Relaxed surfaces of O5SiH2Mg2 (P31m)

Miller indices refer to the conventional cell with roughly a = 5.3 Å, c = 24.0 Å. A slab's termination, or an adsorbate's site, needn't be the most stable one. Unless it was free, the lattice is the bulk crystal's, which may come from another functional.

A (0001) slab (12 H, 12 Mg, 30 O and 6 Si atoms), relaxed in r2SCAN+rVV10 with the first 35 atoms held:
60
Lattice="5.283 0 0 -2.6415 4.5752 0 0 0 36.5124" pbc="T T F"
O 3.521 0 11.649
O 0.881 1.526 11.649
O -1.761 3.049 11.649
Mg 2.641 1.525 12.931
Mg 0 3.05 12.931
Mg 0 0 12.966
O 1.766 0 13.914
O -0.883 1.53 13.914
O 1.758 3.046 13.914
H 1.838 0 14.872
H -0.919 1.591 14.872
H 1.723 2.984 14.872
O 2.565 0 16.809
O -1.283 2.222 16.809
O 1.359 2.354 16.809
Si 2.641 1.525 17.415
Si 0 3.05 17.415
H 0 0 18.098
O 2.641 1.525 19.009
O 0 3.05 19.009
O 0 0 19.057
Mg 1.753 0 20.183
Mg -0.876 1.518 20.183
Mg 1.765 3.057 20.183
O 3.517 0 21.158
O 0.883 1.53 21.158
O -1.758 3.046 21.158
H 3.451 0 22.117
H 0.916 1.586 22.117
H -1.726 2.989 22.117
O 2.691 0 24.044
O 1.296 2.245 24.044
O -1.345 2.33 24.044
Si 2.641 1.525 24.65
Si 0 3.05 24.65
O 2.599 0 7.194
O -1.3 2.251 7.194
O 1.342 2.324 7.194
Si 2.641 1.525 7.745
Si 0 3.05 7.745
H 0 0 8.441
O 0 0 9.402
O 2.641 1.525 9.368
O 0 3.05 9.368
Mg 1.76 0 10.456
Mg -0.88 1.524 10.456
Mg 1.762 3.051 10.456
H 0 0 25.333
O 0 0 26.293
O 2.641 1.525 26.253
O 0 3.05 26.253
Mg 1.756 0 27.4
Mg -0.878 1.52 27.4
Mg 1.764 3.055 27.4
O 3.518 0 28.398
O 0.882 1.528 28.398
O -1.759 3.047 28.398
H 3.51 0 29.357
H 0.886 1.535 29.357
H -1.755 3.04 29.357

A (10-10) slab (36 H, 36 Mg, 90 O and 18 Si atoms), relaxed in r2SCAN+rVV10:
180
Lattice="5.283 0 0 0 24.1192 0 0 0 27.9642" pbc="T T F"
O 4.312 16.357 7.125
H 1.441 7.542 7.342
H 3.591 21.813 7.342
O 3.879 23.975 7.319
O 1.649 9.382 7.445
H 3.564 14.681 7.397
O 1.374 6.585 7.553
O 3.544 20.876 7.584
Mg 1.415 13.301 7.656
O 3.229 13.795 7.655
Mg 1.982 19.782 7.747
O 0.273 2.114 7.885
Mg 5.012 5.716 7.937
O 0.207 11.802 7.876
O 0.333 18.784 7.889
Si 4.878 0.71 8.103
Mg 1.907 3.322 8.079
O 3.488 4.47 8.063
Si 4.698 17.473 8.11
Si 0.967 10.438 8.329
O 3.24 18.37 8.71
H 2.607 17.711 9.032
H 1.382 21.953 8.968
Mg 2.439 5.961 9.102
Mg 4.228 12.891 9.112
Mg 4.646 20.231 9.09
O 1.174 21.032 9.153
H 2.502 1.208 9.345
O 4.245 6.838 9.348
H 4.447 7.779 9.269
H 2.943 10.619 9.335
O 2.235 11.283 9.305
O 0.63 14.029 9.29
O 2.83 2.11 9.412
Mg 4.447 3.397 9.445
O 0.871 4.485 9.37
H 0.484 14.979 9.397
O 0.164 0.016 9.484
O 5.224 9.735 9.483
O 5.249 16.825 9.564
H 3.239 14.802 10.489
H 3.708 22.11 10.581
O 3.272 13.864 10.695
O 3.678 21.15 10.684
O 1.692 6.766 10.824
H 1.684 7.727 10.848
Mg 5.188 5.845 10.895
O 5.045 11.9 10.927
Mg 1.472 13.024 10.878
O 0.197 19.159 10.878
Si 0.101 0.644 10.992
O 0.113 2.236 10.968
Mg 1.831 3.447 10.969
O 3.577 4.485 11
Si 5.083 10.292 10.988
Si 0.166 17.553 10.987
Mg 1.827 20.427 10.956
O 3.699 9.71 11.641
O 1.581 16.981 11.588
O 4.041 0.024 11.698
O 1.392 0.013 11.786
O 1.039 9.713 11.887
O 4.232 17.058 11.965
Mg 2.618 5.839 12.407
O 4.374 6.826 12.441
H 4.329 7.785 12.399
O 2.402 11.933 12.426
Mg 4.147 13.105 12.403
O 0.648 14.079 12.4
H 0.725 15.034 12.381
O 2.749 19.233 12.39
Mg 4.508 20.373 12.411
O 0.97 21.394 12.426
H 0.997 22.359 12.392
Si 2.741 0.65 12.473
O 2.707 2.237 12.473
Mg 4.462 3.426 12.488
O 0.919 4.553 12.458
Si 2.431 10.329 12.465
Si 2.794 17.627 12.466
O 2.797 0.015 13.982
H 0.083 1.328 13.982
O 0.067 2.287 13.982
Mg 1.809 3.44 13.982
O 3.561 4.546 13.982
Mg 5.268 5.875 13.982
O 1.764 6.81 13.982
H 1.825 7.769 13.982
O 2.581 9.756 13.982
H 5.045 11.059 13.982
O 5.025 12.019 13.982
Mg 1.499 13.091 13.982
O 3.271 14.085 13.982
H 3.225 15.043 13.982
O 2.582 17.08 13.982
H 0.127 18.332 13.982
O 0.107 19.292 13.982
Mg 1.842 20.404 13.982
O 3.621 21.34 13.982
H 3.549 22.303 13.982
Si 2.741 0.65 15.491
O 2.707 2.237 15.491
Mg 4.462 3.426 15.477
O 0.919 4.553 15.506
O 4.374 6.826 15.523
Si 2.431 10.329 15.499
O 2.402 11.933 15.538
Si 2.794 17.627 15.498
O 0.97 21.394 15.538
Mg 2.618 5.839 15.557
H 4.329 7.785 15.565
Mg 4.147 13.105 15.561
O 0.648 14.079 15.564
H 0.725 15.034 15.583
O 2.749 19.233 15.574
Mg 4.508 20.373 15.554
H 0.997 22.359 15.572
O 4.232 17.058 15.999
O 1.039 9.713 16.077
O 1.392 0.013 16.178
O 4.041 0.024 16.266
O 3.699 9.71 16.323
O 1.581 16.981 16.376
Si 0.101 0.644 16.972
O 0.113 2.236 16.996
Mg 1.831 3.447 16.995
O 3.577 4.485 16.965
Si 5.083 10.292 16.977
O 5.045 11.9 17.037
Si 0.166 17.553 16.977
Mg 1.827 20.427 17.009
Mg 5.188 5.845 17.069
O 1.692 6.766 17.14
H 1.684 7.727 17.116
Mg 1.472 13.024 17.086
O 0.197 19.159 17.087
O 3.272 13.864 17.269
O 3.678 21.15 17.281
H 3.708 22.11 17.383
H 3.239 14.802 17.475
O 5.249 16.825 18.4
O 0.164 0.016 18.48
Mg 4.447 3.397 18.519
O 5.224 9.735 18.481
H 2.502 1.208 18.619
O 2.83 2.11 18.552
O 0.871 4.485 18.594
O 4.245 6.838 18.616
H 2.943 10.619 18.629
H 0.484 14.979 18.567
H 4.447 7.779 18.695
O 2.235 11.283 18.66
O 0.63 14.029 18.674
O 1.174 21.032 18.811
Mg 2.439 5.961 18.862
Mg 4.228 12.891 18.853
H 2.607 17.711 18.933
Mg 4.646 20.231 18.875
H 1.382 21.953 18.996
O 3.24 18.37 19.255
Si 0.967 10.438 19.635
Si 4.878 0.71 19.862
Mg 1.907 3.322 19.886
O 3.488 4.47 19.901
Si 4.698 17.473 19.854
Mg 5.012 5.716 20.027
O 0.273 2.114 20.079
O 0.207 11.802 20.089
O 0.333 18.784 20.075
Mg 1.982 19.782 20.217
Mg 1.415 13.301 20.308
O 3.229 13.795 20.309
O 1.374 6.585 20.411
O 3.544 20.876 20.381
O 1.649 9.382 20.519
H 1.441 7.542 20.622
H 3.564 14.681 20.567
H 3.591 21.813 20.622
O 3.879 23.975 20.645
O 4.312 16.357 20.839

A (0001) slab (12 H, 12 Mg, 30 O and 6 Si atoms), relaxed in r2SCAN+rVV10 with the first 36 atoms held:
60
Lattice="5.283 0 0 -2.6415 4.5752 0 0 0 36.5019" pbc="T T F"
O 3.517 0 11.509
O 0.883 1.53 11.509
O -1.758 3.046 11.509
H 3.451 0 12.467
H 0.916 1.586 12.467
H -1.726 2.989 12.467
O 2.691 0 14.395
O 1.296 2.245 14.395
O -1.345 2.33 14.395
Si 2.641 1.525 15.001
Si 0 3.05 15.001
H 0 0 15.684
O 0 0 16.643
O 2.641 1.525 16.595
O 0 3.05 16.595
Mg 1.753 0 17.77
Mg -0.876 1.518 17.77
Mg 1.765 3.057 17.77
O 3.517 0 18.745
O 0.883 1.529 18.745
O -1.758 3.046 18.745
H 3.451 0 19.703
H 0.916 1.586 19.703
H -1.726 2.989 19.703
O 2.688 0 21.63
O 1.297 2.247 21.63
O -1.344 2.328 21.63
Si 2.641 1.525 22.236
Si 0 3.05 22.236
H 0 0 22.906
O 2.641 1.525 23.831
O 0 3.05 23.831
O 0 0 23.865
Mg 1.751 0 24.991
Mg -0.876 1.517 24.991
Mg 1.766 3.058 24.991
O 2.586 0 7.19
O -1.293 2.24 7.19
O 1.348 2.335 7.19
Si 2.641 1.525 7.743
Si 0 3.05 7.743
H 0 0 8.447
O 0 0 9.408
O 2.641 1.525 9.364
O 0 3.05 9.364
Mg 1.761 0 10.48
Mg -0.88 1.525 10.48
Mg 1.761 3.05 10.48
O 3.521 0 26.148
O 0.881 1.526 26.148
O -1.761 3.049 26.148
Mg 0 0 27.414
Mg 2.641 1.525 27.408
Mg 0 3.05 27.408
O 1.762 0 28.407
O -0.881 1.526 28.407
O 1.761 3.049 28.407
H 1.764 0 29.365
H -0.882 1.528 29.365
H 1.759 3.047 29.365

A (10-13) slab (36 H, 36 Mg, 90 O and 18 Si atoms), relaxed in r2SCAN+rVV10 with the first 79 atoms held:
180
Lattice="5.283 0 0 2.6415 27.7512 0 0 0 28.0492" pbc="T T F"
H 2.641 18.035 11.541
O 5.283 27.409 11.611
H 4.364 5.893 11.726
Mg 4.407 12.047 11.651
O 3.525 21.452 11.726
H 5.283 9.484 11.939
Mg 5.283 3.485 12.034
O 2.641 18.868 12.015
O 6.166 12.9 12.123
H 3.557 22.313 12.15
Si 2.641 25.239 12.131
Mg 4.393 0.636 12.168
O 5.283 10.317 12.413
O 1.758 4.341 12.516
H 6.199 13.761 12.547
Si 5.283 16.687 12.529
O 3.939 24.314 12.529
O 6.58 24.355 12.458
Mg 4.394 19.848 12.572
O 0.88 1.616 12.726
H 1.723 5.204 12.936
Si 2.641 8.136 12.926
O 3.938 15.805 12.854
O 6.579 15.762 12.929
O 2.641 26.625 12.919
Mg 1.753 11.296 12.97
O 6.158 20.696 13.055
O 4 7.265 13.232
O 1.359 7.2 13.347
O 5.283 18.073 13.317
Mg 2.641 2.761 13.377
O 3.517 12.144 13.452
H 6.093 21.528 13.529
Si 5.283 24.484 13.456
Mg 4.407 27.637 13.486
O 2.641 9.522 13.715
O 4.408 3.584 13.846
H 3.451 12.977 13.926
Si 2.641 15.933 13.854
Mg 7.048 19.097 13.892
O 3.522 0.861 14.052
O 5.283 25.87 14.245
H 4.479 4.417 14.32
Si 5.283 7.382 14.252
Mg 4.407 10.545 14.289
O 3.525 19.939 14.384
O 5.33 23.203 14.482
O 2.641 17.319 14.643
Mg 5.283 1.976 14.685
O 6.166 11.387 14.782
Mg 7.049 26.875 14.826
O 2.691 14.652 14.88
H 3.557 20.744 14.908
O 5.283 8.767 15.04
H 2.641 24.312 15.113
O 1.758 2.828 15.175
Mg 4.407 18.336 15.23
O 5.207 6.101 15.278
H 6.199 12.192 15.305
O 0.881 0.108 15.376
H 5.283 15.772 15.517
Mg 1.765 9.784 15.627
O 2.641 25.146 15.587
H 1.723 3.63 15.703
O 6.166 19.189 15.702
H 2.641 7.221 15.915
Mg 2.641 1.222 16.011
O 5.283 16.606 15.991
O 3.525 10.638 16.099
H 6.199 20.05 16.126
Si 5.283 22.976 16.107
Mg 4.393 26.124 16.144
O 2.641 8.054 16.389
O 3.939 22.092 16.435
O 4.4 2.078 16.493
H 3.557 11.498 16.524
Si 2.641 14.425 16.505
Mg 1.753 17.585 16.549
O 6.58 22.051 16.505
H 5.149 2.244 6.816
H 4.924 21.491 7.356
O 0.366 2.05 7.607
H 2.284 13.083 7.79
O 5.487 21.122 8.038
Si 5.351 27.352 8.283
Mg 1.942 2.847 8.378
O 2.852 12.677 8.448
O 4.035 26.464 8.532
O 6.689 26.48 8.484
Si 2.671 18.874 8.702
Mg 7.028 22.04 8.716
O 3.572 3.754 8.843
O 3.434 22.907 8.794
O 2.755 1.061 8.893
H 1.94 6.361 8.921
O 3.994 17.979 8.924
O 6.636 17.979 8.934
Mg 4.375 13.631 9.12
H 3.51 23.82 9.078
O 6.088 14.429 9.234
O 4.032 9.425 9.349
O 1.396 9.475 9.254
O 2.688 20.334 9.315
Mg 4.518 2.084 9.432
Mg 5.113 4.762 9.429
O 1.5 5.64 9.363
Si 5.345 10.292 9.439
Si 2.704 26.683 9.478
H 6.132 15.336 9.553
O 5.331 11.825 9.661
Mg 4.429 21.46 9.843
Si 5.311 18.194 9.895
O 0.911 3.095 10.104
O 0.064 0.352 10.199
Si 2.681 9.621 10.304
Mg 1.807 13.013 10.271
O 6.168 22.269 10.444
O 2.684 25.432 10.504
O 5.307 19.608 10.619
Mg 2.58 4.281 10.652
Mg 1.79 1.369 10.932
O 3.556 13.744 10.867
O 5.322 16.907 10.896
O 2.674 11.061 10.969
H 6.25 23.022 11.042
O 4.329 5.134 11.143
O 2.602 8.373 11.289
Mg 7.042 20.621 11.327
H 5.275 26.511 11.272
O 3.546 2.343 11.362
H 3.655 14.462 11.514
O 6.153 27.114 16.62
O 1.292 13.541 16.684
O 3.964 13.552 16.833
H 4.367 2.937 16.932
Si 5.381 5.804 16.893
O 5.28 24.384 16.86
O 1.539 5.074 17.022
Mg 4.379 9.022 16.999
O 3.508 18.394 17.058
O 4.152 4.821 17.263
O 2.629 15.807 17.299
Mg 5.185 0.497 17.368
O 6.155 9.81 17.464
H 3.364 19.234 17.542
Si 2.661 22.121 17.512
Mg 7.031 25.285 17.46
O 5.316 7.187 17.701
Si 5.323 13.544 17.811
O 1.68 1.275 17.858
H 6.011 10.661 17.936
Mg 4.352 16.767 18.002
O 3.416 26.36 18.045
Si 2.752 4.943 18.182
O 2.789 23.575 18.23
H 1.862 2.135 18.304
Mg 1.726 8.169 18.397
O 6.104 17.672 18.413
O 2.671 20.783 18.356
O 5.356 12.182 18.616
O 5.424 14.959 18.579
Mg 4.414 24.705 18.658
O 3.479 9.061 18.842
H 6.217 18.555 18.774
Mg 5.047 27.456 18.86
O 2.578 3.591 18.986
O 2.817 6.355 18.958
Mg 1.681 16.048 19.071
O 4.176 0.621 19.212
H 3.587 9.934 19.23
O 6.049 25.673 19.178
H 4.126 1.538 19.498
Mg 4.359 7.423 19.464
O 3.347 16.642 19.774
Mg 7.58 26.698 19.803
O 6.014 8.033 20.174
H 3.483 17.261 20.488
O 3.978 27.051 20.608
H 0.88 8.626 20.908
H 4.229 27.31 21.493

A (10-13) slab (36 H, 36 Mg, 90 O and 18 Si atoms), relaxed in r2SCAN+rVV10 with the first 79 atoms held:
180
Lattice="5.283 0 0 2.6415 27.7512 0 0 0 28.0492" pbc="T T F"
H 2.641 18.035 11.541
O 5.283 27.409 11.611
H 4.364 5.893 11.726
Mg 4.407 12.047 11.651
O 3.525 21.452 11.726
H 5.283 9.484 11.939
Mg 5.283 3.485 12.034
O 2.641 18.868 12.015
O 6.166 12.9 12.123
H 3.557 22.313 12.15
Si 2.641 25.239 12.131
Mg 4.393 0.636 12.168
O 5.283 10.317 12.413
O 1.758 4.341 12.516
H 6.199 13.761 12.547
Si 5.283 16.687 12.529
O 3.939 24.314 12.529
O 6.58 24.355 12.458
Mg 4.394 19.848 12.572
O 0.88 1.616 12.726
H 1.723 5.204 12.936
Si 2.641 8.136 12.926
O 3.938 15.805 12.854
O 6.579 15.762 12.929
O 2.641 26.625 12.919
Mg 1.753 11.296 12.97
O 6.158 20.696 13.055
O 4 7.265 13.232
O 1.359 7.2 13.347
O 5.283 18.073 13.317
Mg 2.641 2.761 13.377
O 3.517 12.144 13.452
H 6.093 21.528 13.529
Si 5.283 24.484 13.456
Mg 4.407 27.637 13.486
O 2.641 9.522 13.715
O 4.408 3.584 13.846
H 3.451 12.977 13.926
Si 2.641 15.933 13.854
Mg 7.048 19.097 13.892
O 3.522 0.861 14.052
O 5.283 25.87 14.245
H 4.479 4.417 14.32
Si 5.283 7.382 14.252
Mg 4.407 10.545 14.289
O 3.525 19.939 14.384
O 5.33 23.203 14.482
O 2.641 17.319 14.643
Mg 5.283 1.976 14.685
O 6.166 11.387 14.782
Mg 7.049 26.875 14.826
O 2.691 14.652 14.88
H 3.557 20.744 14.908
O 5.283 8.767 15.04
H 2.641 24.312 15.113
O 1.758 2.828 15.175
Mg 4.407 18.336 15.23
O 5.207 6.101 15.278
H 6.199 12.192 15.305
O 0.881 0.108 15.376
H 5.283 15.772 15.517
Mg 1.765 9.784 15.627
O 2.641 25.146 15.587
H 1.723 3.63 15.703
O 6.166 19.189 15.702
H 2.641 7.221 15.915
Mg 2.641 1.222 16.011
O 5.283 16.606 15.991
O 3.525 10.638 16.099
H 6.199 20.05 16.126
Si 5.283 22.976 16.107
Mg 4.393 26.124 16.144
O 2.641 8.054 16.389
O 3.939 22.092 16.435
O 4.4 2.078 16.493
H 3.557 11.498 16.524
Si 2.641 14.425 16.505
Mg 1.753 17.585 16.549
O 6.58 22.051 16.505
H 5.162 2.197 6.792
H 4.925 21.495 7.359
O 0.349 2.075 7.615
H 2.283 13.085 7.787
O 5.49 21.123 8.039
Si 5.355 27.358 8.249
Mg 1.941 2.824 8.386
O 2.85 12.677 8.444
O 4.045 26.468 8.55
O 6.693 26.484 8.487
H 2.099 5.988 8.696
Si 2.672 18.878 8.705
Mg 7.028 22.047 8.716
O 3.552 3.781 8.845
O 3.437 22.908 8.793
O 2.76 1.059 8.896
O 3.993 17.982 8.929
O 6.638 17.981 8.939
Mg 4.375 13.623 9.119
H 3.521 23.825 9.061
O 6.087 14.426 9.235
O 4.029 9.424 9.346
O 1.394 9.479 9.251
O 2.689 20.338 9.315
Mg 4.508 2.088 9.435
Mg 5.129 4.763 9.427
O 1.498 5.695 9.379
Si 5.342 10.29 9.435
Si 2.706 26.687 9.478
H 6.132 15.332 9.555
O 5.328 11.823 9.661
Mg 4.43 21.464 9.843
Si 5.311 18.196 9.896
O 0.905 3.087 10.106
O 0.06 0.355 10.205
Si 2.678 9.617 10.3
Mg 1.807 13.004 10.267
O 6.168 22.271 10.445
O 2.682 25.435 10.506
O 5.307 19.609 10.621
Mg 2.579 4.288 10.656
Mg 1.788 1.364 10.929
O 3.554 13.742 10.865
O 5.322 16.909 10.897
O 2.674 11.059 10.968
H 6.251 23.026 11.041
O 4.342 5.133 11.143
H 5.278 26.522 11.244
O 2.604 8.376 11.293
Mg 7.041 20.623 11.326
O 3.543 2.347 11.364
H 3.652 14.461 11.509
O 6.153 27.113 16.625
O 1.292 13.542 16.688
O 3.963 13.551 16.837
H 4.366 2.939 16.929
Si 5.38 5.806 16.892
O 5.28 24.383 16.862
O 1.538 5.073 17.025
Mg 4.379 9.022 16.994
O 3.508 18.394 17.06
O 4.152 4.822 17.265
O 2.629 15.806 17.3
Mg 5.188 0.499 17.366
O 6.155 9.81 17.465
H 3.365 19.233 17.544
Si 2.661 22.121 17.51
Mg 7.033 25.283 17.458
O 5.316 7.187 17.702
Si 5.323 13.547 17.812
O 1.682 1.275 17.859
H 6.012 10.66 17.938
Mg 4.353 16.767 18.001
O 3.417 26.36 18.046
Si 2.752 4.947 18.182
O 2.788 23.575 18.23
H 1.867 2.136 18.303
Mg 1.727 8.17 18.395
O 6.105 17.673 18.413
O 2.671 20.785 18.359
O 5.358 12.187 18.623
O 5.424 14.962 18.58
Mg 4.414 24.705 18.657
O 3.48 9.064 18.84
H 6.217 18.556 18.774
Mg 5.05 27.457 18.858
O 2.578 3.594 18.987
O 2.818 6.357 18.959
Mg 1.682 16.05 19.072
O 4.179 0.621 19.212
H 3.588 9.936 19.227
O 6.051 25.675 19.177
H 4.13 1.538 19.498
Mg 4.36 7.427 19.463
O 3.348 16.644 19.774
Mg 7.584 26.699 19.801
O 6.016 8.035 20.174
H 3.484 17.264 20.488
O 3.982 27.05 20.608
H 0.882 8.629 20.906
H 4.232 27.31 21.492

A (10-12) slab (36 H, 36 Mg, 90 O and 18 Si atoms), relaxed in r2SCAN+rVV10 with the first 86 atoms held:
180
Lattice="5.283 0 0 0 25.7966 0 0 0 28.8114" pbc="T T F"
O 3.525 20.91 11.392
H 2.641 25.343 11.438
Si 2.641 16.87 11.486
Mg 0 4.29 11.606
O 3.517 13.064 11.673
O 2.641 0.443 11.778
Si 2.641 9.023 11.771
H 3.557 21.785 11.785
O 1.758 5.21 11.95
H 3.451 13.96 12.013
O 2.641 18.361 12.051
Mg 4.393 1.496 12.177
H 1.723 6.128 12.233
O 4 8.21 12.207
O 1.359 8.163 12.331
O 2.641 10.513 12.336
Mg 4.407 19.456 12.474
O 0.88 2.55 12.577
Si 0 24.176 12.626
Mg 4.407 11.614 12.746
O 2.691 15.762 12.696
O 0.883 20.372 12.809
Mg 2.641 3.782 13.045
O 0.883 12.521 13.103
H 0.916 21.288 13.096
O 3.939 23.353 13.086
Si 0 8.482 13.197
H 0 16.967 13.154
O 1.297 23.324 13.162
O 0 25.667 13.192
O 4.408 4.667 13.381
H 0.916 13.397 13.496
O 0 17.864 13.494
Mg 1.766 0.958 13.596
H 4.479 5.563 13.721
O 0 9.972 13.762
Mg 1.753 18.917 13.893
O 3.522 2.009 14.004
Si 2.641 23.635 14.052
Mg 1.765 11.068 14.185
O 3.517 19.829 14.239
Si 2.641 15.788 14.337
O 5.207 7.375 14.408
Mg 0 3.208 14.458
O 3.525 11.984 14.52
H 3.451 20.725 14.579
O 2.641 25.126 14.618
O 1.758 4.125 14.811
H 3.557 12.9 14.807
O 1.296 14.966 14.795
H 2.641 8.58 14.865
O 3.938 14.935 14.875
O 2.641 17.279 14.903
Mg 4.407 0.411 15.037
H 1.723 4.999 15.209
O 2.641 9.476 15.205
Mg 4.407 18.379 15.313
O 2.688 22.527 15.263
O 0.881 1.468 15.428
Mg 4.394 10.529 15.604
O 0.883 19.287 15.669
H 0 23.72 15.715
Si 0 15.247 15.763
Mg 2.641 2.667 15.884
Si 0 7.4 16.049
O 0.875 11.441 15.951
H 0.916 20.162 16.063
O 0 24.617 16.056
O 4.4 3.587 16.228
H 0.81 12.337 16.29
O 0 16.738 16.329
H 4.364 4.505 16.51
O 1.359 6.587 16.485
Mg 1.751 25.669 16.455
O 4 6.54 16.608
O 0 8.891 16.614
Mg 1.765 17.833 16.752
O 3.521 0.927 16.855
Si 2.641 22.553 16.904
Mg 1.765 9.991 17.024
O 0.049 14.139 16.974
O 3.525 18.749 17.087
Mg 0 2.159 17.322
O 3.525 10.899 17.381
H 3.557 19.665 17.374
O 1.297 21.73 17.364
H 5.176 2.255 6.63
O 0.368 2.225 7.459
O 1.338 9.92 8.042
Mg 1.95 3.123 8.094
O 3.998 9.892 8.098
H 1.841 6.852 8.278
O 0.006 12.258 8.254
O 3.57 4.103 8.441
H 2.253 19.562 8.47
Si 2.717 25.7 8.484
Si 0.026 10.706 8.567
Mg 1.616 13.291 8.603
O 3.182 14.347 8.567
O 1.5 6.08 8.724
H 3.196 15.298 8.705
O 4.055 24.873 8.827
O 2.762 1.439 8.878
Mg 5.109 5.204 8.862
O 1.407 24.863 8.891
Si 2.655 10.161 8.967
Mg 4.524 2.532 9.249
O 2.816 19.38 9.223
O 2.637 11.708 9.479
Mg 4.376 20.389 9.711
O 0.765 21.307 9.669
O 0.912 3.637 9.76
Mg 4.215 13.221 9.772
H 0.819 22.252 9.82
Si 0.069 25.213 9.783
Si 5.281 17.331 10.034
Mg 2.58 4.895 10.117
O 2.612 9.061 10.149
O 0.067 0.934 10.278
O 0.063 10.663 10.3
O 0.79 13.683 10.341
O 4.324 5.819 10.518
H 0.022 9.752 10.634
O 1.288 16.465 10.635
O 3.948 16.497 10.554
O 0.031 18.838 10.599
H 0.929 14.575 10.704
Mg 1.797 2.042 10.839
Mg 1.759 20.028 10.944
H 4.356 6.65 10.996
O 0.042 24.136 10.986
O 3.55 3.073 11.135
Mg 1.794 12.206 11.379
O 3.991 21.825 17.413
O 2.629 24.069 17.431
Si 2.638 6.749 17.549
H 2.67 15.309 17.607
O 1.736 3.045 17.703
H 3.596 11.751 17.829
O 2.644 16.249 17.8
Mg 4.413 25.031 17.884
H 1.905 3.952 18.034
O 2.647 8.301 18.055
Mg 4.378 17.296 18.216
O 0.815 0.415 18.277
Si 0.038 21.963 18.43
O 2.591 5.601 18.636
Mg 4.344 9.42 18.602
Si 0.056 14.096 18.616
O 0.865 18.159 18.579
O 0.835 10.357 18.799
Mg 2.494 1.602 18.878
H 0.73 19.063 18.924
O 0.194 23.498 18.939
O 4.013 13.24 18.98
O 1.405 13.306 19.031
O 4.252 2.575 19.132
H 0.942 11.249 19.147
O 0.019 15.585 19.21
Mg 1.811 24.677 19.166
H 4.205 3.52 19.301
O 5.281 20.766 19.466
O 3.464 25.691 19.534
O 0.052 7.92 19.573
Mg 1.713 8.862 19.746
Mg 1.719 16.686 19.742
H 5.027 7.032 19.757
Mg 5.003 1.008 19.97
Si 2.732 13.444 20.031
O 3.48 17.622 20.055
O 3.298 9.819 20.305
H 3.599 18.538 20.316
O 2.812 14.951 20.591
O 1.413 1.45 20.692
H 3.271 10.667 20.812
Mg 4.356 16.096 20.915
O 2.728 12.249 21.082
H 1.717 1.75 21.547
O 0.73 16.805 21.519
H 0.893 17.475 22.179
